Relaxed surfaces of Ni2Rh3Pt3 (Im-3m)

Miller indices refer to the conventional cell with roughly a = 7.6 Å. A slab's termination, or an adsorbate's site, needn't be the most stable one. Unless it was free, the lattice is the bulk crystal's, which may come from another functional.

A (111) slab (20 Ni, 30 Pt and 30 Rh atoms, net moment 45.6 μB), relaxed in r2SCAN:
80
Lattice="10.7442 0 0 5.3721 9.3047 0 0 0 23.1529" pbc="T T F"
Rh 10.744 1.514 7.24
Pt 9.381 3.879 7.176
Pt 12.107 3.879 7.176
Pt 8.05 6.185 7.176
Ni 10.744 6.203 7.247
Pt 13.438 6.185 7.176
Rh 6.683 8.548 7.24
Pt 9.413 8.545 7.176
Pt 12.075 8.545 7.176
Rh 14.805 8.548 7.24
Ni 2.689 1.552 7.252
Rh 5.372 1.551 7.258
Ni 8.056 1.552 7.252
Rh 4.029 3.877 7.258
Rh 6.715 3.877 7.258
Ni 5.372 6.2 7.252
Ni 0 0 9.345
Ni 5.372 0.004 9.359
Rh 4.056 2.342 9.375
Rh 6.688 2.342 9.375
Pt 9.402 2.331 9.403
Pt 12.087 2.331 9.403
Rh 5.372 4.621 9.375
Ni 2.689 4.651 9.359
Ni 8.055 4.651 9.359
Rh 10.744 4.676 9.413
Pt 6.72 6.976 9.403
Rh 9.422 6.967 9.413
Rh 12.067 6.967 9.413
Pt 14.769 6.976 9.403
Pt 8.062 9.302 9.403
Pt 13.426 9.302 9.403
Rh 9.425 5.442 11.549
Rh 12.063 5.442 11.549
Rh 10.744 7.726 11.549
Rh 1.319 0.762 11.604
Pt 4.027 0.772 11.576
Pt 6.717 0.772 11.576
Rh 9.425 0.762 11.604
Pt 2.683 3.102 11.576
Ni 5.372 3.102 11.576
Pt 8.062 3.102 11.576
Ni 10.744 3.102 11.576
Pt 4.027 5.431 11.576
Pt 6.717 5.431 11.576
Rh 5.372 7.782 11.604
Ni 8.058 7.754 11.576
Ni 13.43 7.754 11.576
Rh 10.744 1.527 13.74
Rh 6.694 8.541 13.74
Rh 14.794 8.541 13.74
Ni 2.689 1.553 13.794
Rh 5.372 1.582 13.778
Ni 8.055 1.553 13.794
Rh 4.056 3.861 13.778
Rh 6.688 3.861 13.778
Pt 9.402 3.872 13.75
Pt 12.087 3.872 13.75
Ni 5.372 6.2 13.794
Pt 8.054 6.206 13.75
Ni 10.744 6.203 13.808
Pt 13.434 6.206 13.75
Pt 9.397 8.532 13.75
Pt 12.092 8.532 13.75
Ni 0 0 15.905
Ni 5.372 0.003 15.901
Rh 4.029 2.326 15.895
Rh 6.715 2.326 15.895
Ni 2.689 4.651 15.901
Rh 5.372 4.652 15.895
Ni 8.056 4.651 15.901
Rh 10.744 4.689 15.912
Rh 9.433 6.96 15.912
Rh 12.056 6.96 15.912
Pt 2.694 0.018 15.977
Pt 8.05 0.018 15.977
Pt 1.363 2.324 15.977
Pt 9.381 2.324 15.977
Pt 4.041 6.963 15.977
Pt 6.703 6.963 15.977

A (211) slab (16 Ni, 24 Pt and 24 Rh atoms, net moment 36.6 μB), relaxed in r2SCAN with the first 24 atoms held:
64
Lattice="6.5794 0 0 0 10.7442 0 0 0 25.9994" pbc="T T F"
Rh 5.463 1.318 11.09
Pt 5.483 4.029 11.075
Pt 5.483 6.715 11.075
Rh 5.463 9.426 11.09
Ni 1.097 0 11.851
Pt 1.097 2.686 11.851
Ni 1.097 5.372 11.851
Pt 1.097 8.058 11.851
Rh 3.31 1.318 12.612
Pt 3.29 4.029 12.626
Pt 3.29 6.715 12.626
Rh 3.31 9.426 12.612
Rh 5.463 0 13.373
Ni 5.483 2.686 13.402
Rh 5.503 5.372 13.43
Ni 5.483 8.058 13.402
Pt 1.097 1.343 14.177
Rh 1.076 4.054 14.191
Rh 1.076 6.69 14.191
Pt 1.097 9.401 14.177
Ni 3.29 0 14.952
Pt 3.29 2.686 14.952
Ni 3.29 5.372 14.952
Pt 3.29 8.058 14.952
Rh 1.153 0 7.3
Rh 1.124 5.372 7.328
Ni 1.22 2.683 7.424
Ni 1.22 8.061 7.424
Pt 3.35 1.353 7.996
Rh 3.295 4.051 8.049
Rh 3.295 6.693 8.049
Pt 3.35 9.391 7.996
Pt 5.493 2.738 8.589
Pt 5.493 8.006 8.589
Ni 5.495 0 8.76
Ni 5.511 5.372 8.761
Pt 1.063 1.342 9.544
Rh 1.104 4.062 9.545
Rh 1.104 6.682 9.545
Pt 1.063 9.402 9.544
Ni 3.305 2.682 10.311
Rh 3.292 5.372 10.29
Ni 3.305 8.062 10.311
Rh 3.318 0 10.357
Pt 5.466 1.345 15.683
Rh 5.481 4.055 15.684
Rh 5.481 6.689 15.684
Pt 5.466 9.399 15.683
Rh 1.131 5.372 16.425
Rh 1.133 0 16.468
Ni 1.106 2.685 16.478
Ni 1.106 8.059 16.478
Rh 3.277 1.305 17.324
Rh 3.277 9.439 17.324
Pt 3.325 4.038 17.369
Pt 3.325 6.707 17.369
Ni 5.489 0 17.985
Pt 5.476 2.608 18.045
Ni 5.477 5.372 17.984
Pt 5.476 8.136 18.045
Rh 1.079 1.32 18.665
Pt 1.001 4.024 18.692
Pt 1.001 6.72 18.692
Rh 1.079 9.425 18.665

A (110) slab (8 Ni, 12 Pt and 12 Rh atoms, net moment 19.4 μB), relaxed in r2SCAN with the first 16 atoms held:
32
Lattice="6.5794 0 0 -2.1931 6.2031 0 0 0 23.7658" pbc="T T F"
Pt 3.29 0 9.856
Ni 1.097 1.551 9.856
Pt -1.097 3.102 9.856
Ni 3.29 4.652 9.856
Pt 5.483 0.775 11.199
Rh 3.27 2.34 11.224
Rh 1.117 3.863 11.224
Pt -1.097 5.428 11.199
Ni 3.29 0 12.542
Rh 1.117 1.579 12.542
Ni -1.097 3.102 12.542
Rh 3.27 4.624 12.542
Pt 5.483 0.775 13.885
Rh 3.27 2.34 13.86
Rh 1.117 3.863 13.86
Pt -1.097 5.428 13.885
Rh 1.059 1.498 7.292
Rh 3.327 4.705 7.292
Ni 3.29 0 7.351
Ni -1.097 3.102 7.351
Rh 5.489 0.771 8.448
Pt 3.291 2.326 8.386
Pt 1.096 3.878 8.386
Rh -1.103 5.432 8.448
Pt 3.29 0 15.28
Ni 1.072 1.516 15.286
Pt -1.097 3.102 15.28
Ni 3.314 4.687 15.286
Rh 5.527 0.745 16.496
Pt 3.245 2.358 16.507
Pt 1.141 3.845 16.507
Rh -1.14 5.459 16.496

A (100) slab (12 Ni, 18 Pt and 18 Rh atoms, net moment 28.4 μB), relaxed in r2SCAN with the first 16 atoms held:
48
Lattice="7.5973 0 0 0 7.5973 0 0 0 23.8715" pbc="T T F"
Pt 1.899 0 10.969
Pt 5.698 0 10.969
Pt 0 1.899 10.969
Rh 3.799 1.934 10.969
Rh 1.934 3.799 10.969
Rh 5.663 3.799 10.969
Pt 0 5.698 10.969
Rh 3.799 5.663 10.969
Rh 3.799 3.799 12.833
Rh 0 0 12.903
Pt 3.799 0 12.868
Ni 1.899 1.899 12.868
Ni 5.698 1.899 12.868
Pt 0 3.799 12.868
Ni 1.899 5.698 12.868
Ni 5.698 5.698 12.868
Rh 1.866 0 7.246
Rh 5.731 0 7.246
Rh 0 1.866 7.246
Pt 3.799 1.905 7.215
Pt 1.905 3.799 7.215
Pt 5.693 3.799 7.215
Rh 0 5.731 7.246
Pt 3.799 5.693 7.215
Rh 0 0 9.048
Pt 3.799 0 9.068
Ni 1.893 1.893 9.062
Ni 5.704 1.893 9.062
Pt 0 3.799 9.068
Rh 3.799 3.799 9.126
Ni 1.893 5.704 9.062
Ni 5.704 5.704 9.062
Rh 1.864 0 14.779
Rh 5.733 0 14.779
Rh 0 1.864 14.779
Pt 3.799 1.898 14.781
Pt 1.898 3.799 14.781
Pt 5.699 3.799 14.781
Rh 0 5.733 14.779
Pt 3.799 5.699 14.781
Ni 1.888 1.888 16.504
Ni 5.709 1.888 16.504
Ni 1.888 5.709 16.504
Ni 5.709 5.709 16.504
Rh 0 0 16.626
Pt 3.799 0 16.69
Pt 0 3.799 16.69
Rh 3.799 3.799 16.664
